Relaxed structures from a DFT study of an adlayer of EtCp on Al/Ir-terminated IrAl(110)

They can include metastable forms and reference structures, such as a clean host or a free molecule. Learned potentials proposed many of the starting structures, and made any amorphous part.

A slab (Al56C35H45Ir56), relaxed in rev-vdW-DF2 with the first 56 atoms held:
192
Lattice="14.7277 0 0 -4.9092 12.1497 0 0 0 27.5" pbc="T T F"
Al 3.682 0 6
Al 11.046 0 6
Ir 1.227 0.868 6
Ir 8.591 0.868 6
Al 6.137 1.736 6
Al 13.5 1.736 6
Ir 3.682 2.603 6
Ir 11.046 2.603 6
Al 1.227 3.471 6
Al 8.591 3.471 6
Ir -1.227 4.339 6
Ir 6.137 4.339 6
Al 3.682 5.207 6
Al 11.046 5.207 6
Ir 1.227 6.075 6
Ir 8.591 6.075 6
Al -1.227 6.943 6
Al 6.137 6.943 6
Ir 3.682 7.811 6
Ir 11.046 7.811 6
Al 1.227 8.678 6
Al 8.591 8.678 6
Ir -1.227 9.546 6
Ir 6.137 9.546 6
Al -3.682 10.414 6
Al 3.682 10.414 6
Ir 1.227 11.282 6
Ir 8.591 11.282 6
Al 0 0 8.126
Al 7.364 0 8.126
Ir 4.909 0.868 8.126
Ir 12.273 0.868 8.126
Al 2.455 1.736 8.126
Al 9.819 1.736 8.126
Ir 0 2.603 8.126
Ir 7.364 2.603 8.126
Al 4.909 3.471 8.126
Al 12.273 3.471 8.126
Ir 2.455 4.339 8.126
Ir 9.819 4.339 8.126
Al 0 5.207 8.126
Al 7.364 5.207 8.126
Ir -2.455 6.075 8.126
Ir 4.909 6.075 8.126
Al 2.455 6.943 8.126
Al 9.819 6.943 8.126
Ir 0 7.811 8.126
Ir 7.364 7.811 8.126
Al -2.455 8.678 8.126
Al 4.909 8.678 8.126
Ir 2.455 9.546 8.126
Ir 9.819 9.546 8.126
Al 0 10.414 8.126
Al 7.364 10.414 8.126
Ir -2.455 11.282 8.126
Ir 4.909 11.282 8.126
Ir 1.259 0.839 10.189
Ir 8.577 0.884 10.183
Al 13.493 1.744 10.242
Ir 3.721 2.565 10.223
Ir 11.015 2.645 10.236
Al 1.237 3.485 10.22
Ir 6.158 4.311 10.201
Ir -1.266 4.375 10.231
Ir 1.196 6.114 10.218
Ir 8.581 6.08 10.211
Ir 3.666 7.828 10.199
Ir 6.157 9.509 10.206
Ir 8.617 11.245 10.189
Ir 1.226 11.29 10.208
Al 6.135 12.144 10.221
Al 3.688 0.008 10.305
Al 6.14 1.734 10.29
Al 8.587 3.478 10.282
Al 3.679 5.211 10.259
Al 11.036 5.211 10.288
Al 6.118 6.934 10.271
Al -1.243 6.955 10.317
Ir 11.051 7.827 10.253
Al 1.224 8.674 10.272
Al 8.585 8.677 10.299
Ir -1.241 9.551 10.262
Al -3.669 10.414 10.3
Al 3.71 10.411 10.257
Ir 12.25 0.804 12.221
Ir 0.062 2.615 12.21
Al 14.67 0.071 12.339
Ir 2.449 4.331 12.251
Ir 4.898 6.073 12.27
Al 9.768 6.985 12.328
Ir 2.453 9.502 12.332
Al -0.03 10.46 12.315
Ir 4.931 11.308 12.252
Al 2.514 12.083 12.343
Al 9.812 1.722 12.391
Al 2.483 1.781 12.426
Ir 7.33 2.609 12.364
Ir 9.797 4.383 12.401
Al 0.022 5.191 12.402
Al 7.339 5.192 12.403
Ir 12.209 6.019 12.406
Ir 0.053 7.811 12.419
Ir 7.318 7.785 12.415
Ir 9.831 9.596 12.399
Al 7.339 10.403 12.411
Ir -2.51 11.344 12.426
Ir 4.98 0.913 12.46
Al 4.875 3.533 12.489
Al 2.503 6.877 12.548
Al 4.892 8.704 12.46
Al 12.361 3.331 12.55
Al -2.409 8.592 12.662
C 6.218 0.744 14.35
C 0.514 9.012 14.334
C 10.477 3.781 14.449
C 10.076 5.172 14.447
C 11.331 5.996 14.448
C 9.973 10.572 14.396
C 7.202 1.878 14.459
C 11.965 3.662 14.545
C 12.441 5.073 14.466
C 1.989 9.218 14.45
C 10.47 9.217 14.482
C -2.396 10.661 14.5
C -3.576 11.502 14.45
C 7.24 7.813 14.63
C -2.762 9.21 14.595
H -0.17 9.821 14.607
C 0.212 7.644 14.672
H 1.619 11.885 14.651
H 0.407 1.279 14.819
C 4.932 1.258 14.758
H 8.306 7.627 14.831
H 9.03 10.884 14.849
H 8.187 1.614 14.863
H 9.842 3.01 14.895
H -1.322 5.33 14.906
H 9.177 5.528 14.958
H 11.369 6.944 14.982
H -0.77 7.336 15.023
C 2.478 7.941 15.008
H 9.879 8.452 14.985
H 2.328 10.117 14.981
H 7.187 10.071 14.983
H -1.52 11.03 15.04
H 4.13 0.617 15.117
C 6.454 2.938 15.14
H 1.189 4.918 15.106
C 1.196 0.634 15.249
H 2.125 1.224 15.169
H 6.499 5.731 15.181
C 1.449 7.045 15.179
C 6.767 9.091 15.21
C 5.135 2.596 15.31
H 3.168 3.418 15.343
C 6.401 6.804 15.319
H 3.52 7.751 15.258
H 12.276 1.719 15.412
H 5.02 11.473 15.398
H -1.069 2.804 15.529
H 6.911 3.875 15.458
H -2.363 8.696 15.485
C 12.558 2.767 15.621
C 1.51 5.702 15.823
C 4.071 3.4 15.98
H 4.411 4.446 16.057
H 2.557 5.478 16.064
C 5.758 8.867 16.113
C 5.56 7.428 16.195
C 5.239 11.332 16.471
H 6.29 11.62 16.631
C 0.88 0.35 16.724
H 3.905 9.659 16.806
H 9.745 11.961 16.832
H -0.398 5.871 16.902
H 4.847 6.939 16.863
C 4.984 9.886 16.895
C 12.138 3.151 17.046
H 4.612 12.029 17.048
C 0.655 5.62 17.097
H 11.048 3.062 17.177
H -3.242 11.886 17.191
H 0.799 1.292 17.287
H 3.396 1.813 17.331
H 12.417 4.19 17.28
C 3.718 2.864 17.376
H 0.678 4.602 17.515
H 12.618 2.497 17.791
H 2.902 3.447 17.83
H 1.025 6.317 17.864
H 4.591 2.916 18.043
H 5.211 9.763 17.97

A slab (Al56C35H45Ir56), relaxed in rev-vdW-DF2 with the first 56 atoms held:
192
Lattice="14.7277 0 0 -4.9092 12.1497 0 0 0 27.5" pbc="T T F"
Al 3.682 0 6
Al 11.046 0 6
Ir 1.227 0.868 6
Ir 8.591 0.868 6
Al 6.137 1.736 6
Al 13.5 1.736 6
Ir 3.682 2.603 6
Ir 11.046 2.603 6
Al 1.227 3.471 6
Al 8.591 3.471 6
Ir -1.227 4.339 6
Ir 6.137 4.339 6
Al 3.682 5.207 6
Al 11.046 5.207 6
Ir 1.227 6.075 6
Ir 8.591 6.075 6
Al -1.227 6.943 6
Al 6.137 6.943 6
Ir 3.682 7.811 6
Ir 11.046 7.811 6
Al 1.227 8.678 6
Al 8.591 8.678 6
Ir -1.227 9.546 6
Ir 6.137 9.546 6
Al -3.682 10.414 6
Al 3.682 10.414 6
Ir 1.227 11.282 6
Ir 8.591 11.282 6
Al 0 0 8.126
Al 7.364 0 8.126
Ir 4.909 0.868 8.126
Ir 12.273 0.868 8.126
Al 2.455 1.736 8.126
Al 9.819 1.736 8.126
Ir 0 2.603 8.126
Ir 7.364 2.603 8.126
Al 4.909 3.471 8.126
Al 12.273 3.471 8.126
Ir 2.455 4.339 8.126
Ir 9.819 4.339 8.126
Al 0 5.207 8.126
Al 7.364 5.207 8.126
Ir -2.455 6.075 8.126
Ir 4.909 6.075 8.126
Al 2.455 6.943 8.126
Al 9.819 6.943 8.126
Ir 0 7.811 8.126
Ir 7.364 7.811 8.126
Al -2.455 8.678 8.126
Al 4.909 8.678 8.126
Ir 2.455 9.546 8.126
Ir 9.819 9.546 8.126
Al 0 10.414 8.126
Al 7.364 10.414 8.126
Ir -2.455 11.282 8.126
Ir 4.909 11.282 8.126
Al 11.047 0.004 10.249
Ir 1.262 0.826 10.233
Ir 8.615 0.847 10.218
Al 13.499 1.733 10.216
Ir 3.684 2.592 10.237
Ir 11.015 2.65 10.242
Ir -1.261 4.38 10.233
Ir 6.123 4.375 10.211
Ir 1.26 6.051 10.232
Ir 8.579 6.072 10.22
Al -1.218 6.949 10.244
Ir 3.682 7.795 10.242
Ir 11.043 7.816 10.214
Ir -1.249 9.571 10.19
Ir 6.132 9.562 10.212
Ir 8.621 11.241 10.21
Ir 1.223 11.296 10.204
Al 3.678 0.006 10.283
Al 6.146 1.74 10.265
Al 1.236 3.458 10.254
Al 8.585 3.475 10.273
Al 3.685 5.213 10.291
Al 11.043 5.206 10.297
Al 6.127 6.946 10.288
Al 1.227 8.67 10.26
Al 8.584 8.682 10.272
Al -3.684 10.406 10.285
Al 3.676 10.415 10.271
Ir 12.276 0.849 12.219
Ir -0.015 2.582 12.211
Ir -0.03 7.814 12.25
Ir 7.378 2.625 12.28
Al 4.942 3.43 12.337
Al 0.012 5.199 12.348
Al 9.808 6.956 12.294
Al 4.934 8.655 12.308
Al 0.037 10.373 12.341
Al 14.71 0.011 12.4
Al 7.323 0.071 12.424
Ir 4.858 0.836 12.395
Al 9.816 1.744 12.413
Ir 2.498 4.356 12.372
Al 7.355 5.222 12.408
Ir 4.885 6.053 12.433
Ir 12.242 6.099 12.405
Ir 7.362 7.871 12.374
Al -2.446 8.675 12.359
Ir 9.783 9.539 12.432
Ir 2.447 9.643 12.352
Al 7.339 10.473 12.418
Ir -2.423 11.245 12.392
Ir 4.859 11.298 12.412
Al 12.326 3.376 12.521
Ir 9.837 4.412 12.451
Al 2.348 1.804 12.639
Al 2.36 7.061 12.622
C 9.228 8.309 14.32
C 4.505 10.101 14.259
C 3.422 4.285 14.392
C 12.618 5.162 14.441
H 5.252 9.321 14.445
C -1.517 11.101 14.429
C -0.313 11.998 14.376
C 4.17 1.213 14.503
C 12.161 3.749 14.543
C 10.672 3.841 14.503
C 2.249 5.121 14.46
C 4.643 5.161 14.469
C 10.245 5.216 14.495
C 11.495 6.063 14.468
C 4.147 6.521 14.521
H 9.877 7.47 14.547
C 3.076 9.761 14.509
C -2.659 11.999 14.473
C 2.68 1.268 14.599
C 2.653 6.546 14.587
C 7.775 8.156 14.565
C 9.63 9.645 14.682
C 4.732 11.468 14.682
H 0.632 11.667 14.785
H 3.43 3.318 14.876
H 6.246 3.761 14.899
H 1.324 4.755 14.914
H -1.144 5.458 14.86
H 2.871 8.772 14.913
H -0.542 9.223 14.879
H -3.605 11.702 14.921
H 4.823 1.941 14.985
H 10.064 3.056 14.954
H 9.35 5.537 15.035
H 11.562 7.004 15.02
H 7.445 7.213 15.016
H 4.742 7.304 14.998
H 10.641 9.859 15.017
H 5.713 11.85 14.963
H -2.283 9.184 15.09
H 8.228 1.87 15.245
H 6.629 5.444 15.232
C -1.398 9.825 15.245
H 13.76 0.206 15.285
C 5.819 4.698 15.309
C 7.422 9.391 15.287
C 8.479 10.259 15.344
C 2.596 10.885 15.309
H 2.225 1.843 15.417
H -0.859 2.735 15.364
H 2.182 7.115 15.398
C 3.512 11.903 15.372
H 12.349 1.87 15.523
C 12.797 2.873 15.601
H 6.471 9.584 15.778
H 1.66 10.867 15.864
C 8.233 1.082 16.032
C 8.515 11.592 16.013
H 7.491 11.879 16.306
H 7.229 1.116 16.491
H 10.309 1.389 16.656
C -1.232 10.114 16.743
C 5.441 4.503 16.783
H 4.654 3.742 16.899
H -0.351 10.744 16.935
C 12.636 3.418 17.027
H -4.273 11.358 17.01
C 9.297 1.406 17.087
H -1.58 4.386 17.145
H -2.109 10.644 17.145
H 5.066 5.44 17.222
H 11.575 3.572 17.279
H -1.108 9.179 17.309
C 9.418 11.633 17.254
H 6.314 4.175 17.367
H 9.136 2.406 17.518
H 14.346 0.493 17.691
H 13.06 2.724 17.771
H 9.272 0.671 17.906
H 9.059 10.93 18.021

A slab (Al56C49H63Ir56), relaxed in rev-vdW-DF2 with the first 56 atoms held:
224
Lattice="14.7277 0 0 -4.9092 12.1497 0 0 0 27.5" pbc="T T F"
Al 3.682 0 6
Al 11.046 0 6
Ir 1.227 0.868 6
Ir 8.591 0.868 6
Al 6.137 1.736 6
Al 13.5 1.736 6
Ir 3.682 2.603 6
Ir 11.046 2.603 6
Al 1.227 3.471 6
Al 8.591 3.471 6
Ir -1.227 4.339 6
Ir 6.137 4.339 6
Al 3.682 5.207 6
Al 11.046 5.207 6
Ir 1.227 6.075 6
Ir 8.591 6.075 6
Al -1.227 6.943 6
Al 6.137 6.943 6
Ir 3.682 7.811 6
Ir 11.046 7.811 6
Al 1.227 8.678 6
Al 8.591 8.678 6
Ir -1.227 9.546 6
Ir 6.137 9.546 6
Al -3.682 10.414 6
Al 3.682 10.414 6
Ir 1.227 11.282 6
Ir 8.591 11.282 6
Al 0 0 8.126
Al 7.364 0 8.126
Ir 4.909 0.868 8.126
Ir 12.273 0.868 8.126
Al 2.455 1.736 8.126
Al 9.819 1.736 8.126
Ir 0 2.603 8.126
Ir 7.364 2.603 8.126
Al 4.909 3.471 8.126
Al 12.273 3.471 8.126
Ir 2.455 4.339 8.126
Ir 9.819 4.339 8.126
Al 0 5.207 8.126
Al 7.364 5.207 8.126
Ir -2.455 6.075 8.126
Ir 4.909 6.075 8.126
Al 2.455 6.943 8.126
Al 9.819 6.943 8.126
Ir 0 7.811 8.126
Ir 7.364 7.811 8.126
Al -2.455 8.678 8.126
Al 4.909 8.678 8.126
Ir 2.455 9.546 8.126
Ir 9.819 9.546 8.126
Al 0 10.414 8.126
Al 7.364 10.414 8.126
Ir -2.455 11.282 8.126
Ir 4.909 11.282 8.126
Ir 1.226 0.87 10.205
Ir 8.591 0.875 10.215
Ir 3.688 2.605 10.234
Ir 11.04 2.605 10.243
Ir 6.135 4.342 10.207
Ir -1.235 4.351 10.201
Ir 1.218 6.08 10.237
Ir 8.592 6.078 10.239
Ir 3.679 7.813 10.195
Ir 11.041 7.816 10.208
Ir -1.218 9.535 10.235
Ir 6.144 9.544 10.227
Ir 1.219 11.289 10.222
Ir 8.585 11.298 10.211
Al 11.061 0.014 10.297
Al 6.13 1.73 10.291
Al 13.494 1.744 10.271
Al 1.243 3.486 10.279
Al 8.576 3.47 10.278
Al 3.674 5.211 10.267
Al 11.035 5.207 10.291
Al -1.244 6.947 10.279
Al 6.147 6.952 10.281
Al 1.226 8.681 10.297
Al 8.582 8.681 10.273
Al -3.68 10.417 10.28
Al 3.677 10.42 10.251
Al -1.239 12.144 10.276
Ir -0.061 2.675 12.338
Al 4.939 3.448 12.331
Al 0.016 5.18 12.33
Ir 4.831 6.127 12.347
Al 9.837 6.929 12.344
Al 4.921 8.649 12.326
Al -4.877 12.11 12.333
Al 7.327 0.09 12.376
Ir 4.805 0.865 12.418
Al 9.843 1.696 12.356
Al 2.377 1.791 12.366
Ir 7.336 2.677 12.398
Al 12.247 3.576 12.374
Ir 9.714 4.345 12.424
Ir 2.487 4.436 12.437
Al 7.278 5.264 12.377
Ir 12.235 6.166 12.393
Al 2.423 7.044 12.367
Ir -0.101 7.841 12.437
Al -2.541 8.76 12.399
Ir 2.505 9.642 12.37
Ir 9.726 9.571 12.359
Al 0.038 10.394 12.357
Al 7.316 10.506 12.376
Ir 4.826 11.299 12.357
Ir -2.475 11.357 12.387
Ir 12.326 0.974 12.459
Ir 7.363 7.895 12.451
C 13.71 0.833 14.242
C 3.803 4.293 14.229
C -0.398 6.452 14.209
C 9.417 3.058 14.254
C 8.679 7.816 14.268
C -0.344 11.762 14.268
H 4.296 3.318 14.383
H 0.367 5.669 14.365
H 9.229 6.871 14.414
H 9.301 12.009 14.39
C -0.196 2.065 14.453
H 10.202 2.307 14.453
C 4.61 5.532 14.47
C -1.815 6.122 14.547
C 9.398 9.105 14.519
C 3.405 9.643 14.489
C 4.551 10.619 14.466
H 0.484 11.074 14.504
C -1.749 11.313 14.531
C 7.998 2.693 14.571
H 3.641 8.576 14.602
H 5.556 10.204 14.615
C 4.659 0.989 14.716
H 0.844 1.894 14.748
C 9.628 4.423 14.699
C -0.115 7.777 14.719
C 2.501 4.497 14.821
H 5.642 5.368 14.796
C 7.345 7.931 14.812
C 12.434 1.044 14.879
H 5.61 1.462 14.95
H 7.845 1.669 14.925
H 10.614 4.814 14.939
H -1.991 5.094 14.885
H 10.429 9.034 14.886
H -1.88 10.279 14.863
H 0.901 8.08 14.961
H 1.829 3.679 15.075
H 6.72 7.073 15.053
H 11.776 0.219 15.152
C 2.604 0.183 15.431
C -0.976 2.856 15.404
C 3.8 6.302 15.419
C 8.482 9.845 15.396
C 2.462 10.184 15.421
C 4.178 11.665 15.383
C 3.455 1.261 15.488
C 7.542 3.757 15.493
C 8.47 4.768 15.515
C -2.214 7.163 15.517
H 9.727 0.359 15.639
C -1.236 8.125 15.583
C 7.318 9.148 15.615
C 12.548 2.252 15.691
C 2.596 5.688 15.666
H 1.546 9.691 15.747
H 5.431 3.535 15.917
H -0.59 3.756 15.884
H 10.399 7.007 15.868
H 4.174 7.179 15.949
H 8.726 10.774 15.91
H -3.995 11.171 15.988
C 2.937 11.387 15.972
H 3.302 2.156 16.092
H 8.407 5.666 16.128
H -1.232 8.979 16.26
H 0.747 0.729 16.431
C 6.39 3.614 16.447
C 11.34 7.016 16.438
C -3.444 12.046 16.364
H 10.733 3.171 16.468
H 0.631 6.159 16.469
H 5.349 9.022 16.499
H 6.365 0.618 16.714
C 6.355 9.4 16.744
C 11.61 2.599 16.816
C 1.658 5.955 16.813
H 11.396 6.008 16.892
H 6.242 10.483 16.914
H 6.505 2.643 16.958
H 6.122 5.698 17.052
H -3.62 9.071 17.129
C 2.267 12.125 17.098
H 11.198 1.653 17.214
H 2.186 8.039 17.212
H 8.609 1.609 17.369
H 1.583 5.014 17.393
C 6.287 4.71 17.505
C 11.239 8.062 17.544
H 12.68 4.336 17.611
C 2.105 7.079 17.746
H 1.757 11.38 17.734
H -2.171 10.941 17.767
C -2.919 11.748 17.78
H 6.978 7.652 17.909
C 8.138 0.802 17.953
C 12.281 3.37 17.956
C 6.843 8.736 18.043
H 7.204 4.764 18.113
H 2.472 0.491 18.207
H 5.44 4.515 18.18
H 3.091 6.864 18.187
H 10.373 7.856 18.191
H -2.586 8.069 18.173
H 8.943 0.17 18.359
H 13.12 2.798 18.38
H 7.811 9.157 18.352
H -3.74 11.444 18.448
H 1.386 7.211 18.567
H 7.611 1.268 18.798
H 11.56 3.577 18.761
H 6.119 8.89 18.858

A slab (Al56C49H63Ir56), relaxed in rev-vdW-DF2 with the first 56 atoms held:
224
Lattice="14.7277 0 0 -4.9092 12.1497 0 0 0 27.5" pbc="T T F"
Al 3.682 0 6
Al 11.046 0 6
Ir 1.227 0.868 6
Ir 8.591 0.868 6
Al 6.137 1.736 6
Al 13.5 1.736 6
Ir 3.682 2.603 6
Ir 11.046 2.603 6
Al 1.227 3.471 6
Al 8.591 3.471 6
Ir -1.227 4.339 6
Ir 6.137 4.339 6
Al 3.682 5.207 6
Al 11.046 5.207 6
Ir 1.227 6.075 6
Ir 8.591 6.075 6
Al -1.227 6.943 6
Al 6.137 6.943 6
Ir 3.682 7.811 6
Ir 11.046 7.811 6
Al 1.227 8.678 6
Al 8.591 8.678 6
Ir -1.227 9.546 6
Ir 6.137 9.546 6
Al -3.682 10.414 6
Al 3.682 10.414 6
Ir 1.227 11.282 6
Ir 8.591 11.282 6
Al 0 0 8.126
Al 7.364 0 8.126
Ir 4.909 0.868 8.126
Ir 12.273 0.868 8.126
Al 2.455 1.736 8.126
Al 9.819 1.736 8.126
Ir 0 2.603 8.126
Ir 7.364 2.603 8.126
Al 4.909 3.471 8.126
Al 12.273 3.471 8.126
Ir 2.455 4.339 8.126
Ir 9.819 4.339 8.126
Al 0 5.207 8.126
Al 7.364 5.207 8.126
Ir -2.455 6.075 8.126
Ir 4.909 6.075 8.126
Al 2.455 6.943 8.126
Al 9.819 6.943 8.126
Ir 0 7.811 8.126
Ir 7.364 7.811 8.126
Al -2.455 8.678 8.126
Al 4.909 8.678 8.126
Ir 2.455 9.546 8.126
Ir 9.819 9.546 8.126
Al 0 10.414 8.126
Al 7.364 10.414 8.126
Ir -2.455 11.282 8.126
Ir 4.909 11.282 8.126
Ir 1.227 0.869 10.202
Ir 8.586 0.878 10.201
Ir 3.686 2.603 10.236
Ir 11.037 2.612 10.234
Ir 6.133 4.342 10.205
Ir -1.235 4.353 10.206
Ir 1.218 6.08 10.241
Ir 8.591 6.081 10.239
Ir 3.673 7.825 10.213
Ir 11.041 7.819 10.21
Ir -1.217 9.534 10.234
Ir 6.143 9.533 10.226
Ir 1.225 11.277 10.245
Ir 8.586 11.295 10.206
Al 11.065 0.02 10.271
Al 6.128 1.73 10.289
Al 13.495 1.745 10.265
Al 1.24 3.481 10.28
Al 8.573 3.472 10.271
Al 3.67 5.209 10.267
Al 11.033 5.209 10.289
Al -1.243 6.946 10.277
Al 6.145 6.949 10.285
Al 1.238 8.684 10.312
Al 8.582 8.681 10.274
Al -3.682 10.417 10.278
Al 3.677 10.42 10.267
Al -1.24 12.144 10.275
Al 9.838 1.716 12.343
Ir -0.067 2.653 12.343
Al 4.934 3.444 12.341
Al 0.014 5.165 12.334
Ir 4.831 6.099 12.348
Al 9.834 6.929 12.342
Al 4.927 8.636 12.336
Al 0.03 10.382 12.349
Ir 4.87 11.357 12.322
Al -4.883 12.117 12.331
Al 7.351 0.103 12.375
Ir 4.807 0.864 12.42
Ir 12.314 0.974 12.427
Al 2.374 1.785 12.373
Ir 7.332 2.676 12.391
Al 12.244 3.568 12.372
Ir 9.706 4.345 12.417
Ir 2.476 4.418 12.44
Al 7.274 5.262 12.38
Ir 12.228 6.157 12.393
Al 2.421 7.027 12.379
Ir -0.09 7.835 12.434
Al -2.54 8.759 12.39
Ir 9.724 9.58 12.363
Al 7.316 10.498 12.354
Ir -2.482 11.358 12.381
Ir 7.362 7.89 12.463
Ir 2.527 9.656 12.466
C 9.406 3.059 14.246
C -0.523 6.392 14.221
C -0.358 11.707 14.227
C 13.608 0.814 14.254
C 3.768 4.299 14.257
C 8.741 7.81 14.254
C 3.926 9.556 14.269
H 10.196 2.317 14.444
H 4.276 3.333 14.412
H 0.202 5.572 14.376
H 9.326 6.887 14.409
H 4.385 8.568 14.443
C 4.789 10.768 14.43
H 0.448 10.982 14.439
H 9.146 11.967 14.395
C -0.26 2.025 14.461
C 4.548 5.558 14.491
C 9.415 9.115 14.531
C -1.769 11.29 14.512
C 7.989 2.682 14.558
C -1.94 6.153 14.59
C 4.7 0.922 14.703
C 9.596 4.426 14.692
C -0.153 7.712 14.689
H 5.826 10.575 14.725
H 0.766 1.829 14.794
C 2.451 4.484 14.822
H 5.575 5.418 14.845
C 7.398 7.874 14.791
H -1.91 10.256 14.836
C 12.328 1.081 14.857
H 7.838 1.657 14.91
H 10.576 4.831 14.932
H 12.541 5.139 14.923
H 10.452 9.073 14.881
C 2.662 9.847 14.897
H 5.669 1.341 14.965
H 6.817 6.987 15.037
H 0.877 7.915 14.957
H 11.611 0.3 15.105
H 1.792 3.652 15.072
H 1.979 9.072 15.225
C 4.036 11.63 15.338
C -1.05 2.871 15.356
C 3.693 6.336 15.395
C 8.489 9.795 15.449
C 2.64 0.152 15.459
C 3.521 1.202 15.518
C 7.522 3.733 15.487
C 8.436 4.756 15.51
C -2.272 7.246 15.523
C -1.24 8.151 15.548
C 12.449 2.31 15.626
C 2.497 5.702 15.628
C 7.348 9.056 15.65
C 2.81 11.087 15.645
H 9.344 0.399 15.771
H -0.666 3.788 15.811
H -4.351 11.92 15.796
H 5.422 3.465 15.929
H 4.011 7.244 15.912
H 8.731 10.703 15.999
H 8.367 5.649 16.13
H 10.46 6.685 16.127
H 3.416 2.083 16.152
H -1.181 9.017 16.21
H 5.316 9.216 16.386
C -3.423 12.031 16.374
C 6.386 3.551 16.451
H 0.503 5.848 16.484
C 11.34 7.208 16.529
H 0.854 11.547 16.476
H 10.536 2.212 16.612
C 11.509 2.717 16.729
H 11.289 3.794 16.692
C 1.558 5.999 16.765
H 11.007 8.229 16.78
C 6.351 9.204 16.767
H -3.255 11.029 16.818
C 1.914 11.513 16.773
H 6.526 2.566 16.937
H 7.092 0.388 17.08
H 1.038 1.895 17.09
H 6.082 5.619 17.101
H 1.648 7.06 17.055
H 6.481 11.358 17.094
H 6.417 8.284 17.382
C 1.277 0.899 17.492
C 6.277 4.625 17.532
H 12.197 5.505 17.612
H 1.79 4.048 17.73
H 1.761 9.543 17.714
C 6.571 10.42 17.663
C 11.796 6.508 17.822
C 1.873 5.116 17.984
C 2.053 10.571 17.98
H 0.439 0.6 18.138
H 2.177 0.991 18.119
C 12.087 2.376 18.112
H 7.203 4.689 18.125
H 7.571 10.402 18.123
H 12.297 1.299 18.197
H 5.447 4.397 18.217
H 13.033 2.913 18.282
H 2.898 5.296 18.341
H -2.134 7.086 18.311
H 3.093 10.541 18.337
H 10.96 6.4 18.529
H 5.825 10.448 18.471
H 1.174 5.322 18.809
H 1.409 10.898 18.811
H 11.384 2.655 18.912
